Relaxed crystal structures

GaS (P63/mmc), relaxed in rev-vdW-DF2:
{"group": "P6_3/mmc", "cell": {"a": 3.61, "c": 15.574}, "sites": [["Ga", "4f", "1/3", "2/3", 0.1711], ["S", "4f", "1/3", "2/3", 0.601]]}

Ga2S3 (P-31m), relaxed in rev-vdW-DF2:
{"group": "P-31m", "cell": {"a": 6.326, "c": 12.147}, "sites": [["Ga", "2c", "1/3", "2/3", 0], ["Ga", "6k", 0.3392, 0, 0.2842], ["S", "6k", 0.3234, 0, 0.1022], ["S", "6k", 0.6703, 0, 0.3703]]}

GaS (P-62c), relaxed in rev-vdW-DF2:
{"group": "P-62c", "cell": {"a": 9.546, "c": 16.083}, "sites": [["Ga", "4f", "1/3", "2/3", 0.1735], ["Ga", "12i", 0.7601, 0.8094, 0.1738], ["Ga", "12i", 0.9043, 0.5219, 0.1735], ["S", "4f", "1/3", "2/3", 0.6044], ["S", "12i", 0.0962, 0.4769, 0.1048], ["S", "12i", 0.2392, 0.1898, 0.1069]]}

GaS (P-3c1), relaxed in rev-vdW-DF2:
{"group": "P-3c1", "cell": {"a": 9.571, "c": 16.053}, "sites": [["Ga", "4c", 0, 0, 0.076], ["Ga", "12g", 0.4299, 0.1428, 0.0767], ["Ga", "12g", 0.57, 0.8576, 0.0762], ["S", "4d", "1/3", "2/3", 0.1452], ["S", "12g", 0.9042, 0.5244, 0.145], ["S", "12g", 0.7607, 0.8099, 0.143]]}

Ga2S3 (R3m), relaxed in rev-vdW-DF2:
{"group": "R3m", "cell": {"a": 3.626, "c": 26.773}, "sites": [["Ga", "3a", 0, 0, 0.7057], ["Ga", "3a", 0, 0, 0.512], ["S", "3a", 0, 0, 0.0004], ["S", "3a", 0, 0, 0.7891], ["S", "3a", 0, 0, 0.2225]]}

GaS (R3m), relaxed in rev-vdW-DF2:
{"group": "R3m", "cell": {"a": 3.612, "c": 23.248}, "sites": [["Ga", "3a", 0, 0, 0.0528], ["Ga", "3a", 0, 0, 0.9471], ["S", "3a", 0, 0, 0.7663], ["S", "3a", 0, 0, 0.5668]]}

GaS (C2/m), relaxed in rev-vdW-DF2:
{"group": "C2/m", "cell": {"a": 15.968, "b": 3.613, "c": 9.405, "beta": 103.06}, "sites": [["Ga", "4i", 0.9313, 0, 0.9097], ["Ga", "4i", 0.2495, 0, 0.7019], ["Ga", "4i", 0.364, 0, 0.5703], ["S", "4i", 0.3402, 0, 0.9381], ["S", "4i", 0.6532, 0, 0.6845], ["S", "4i", 0.9543, 0, 0.666]]}
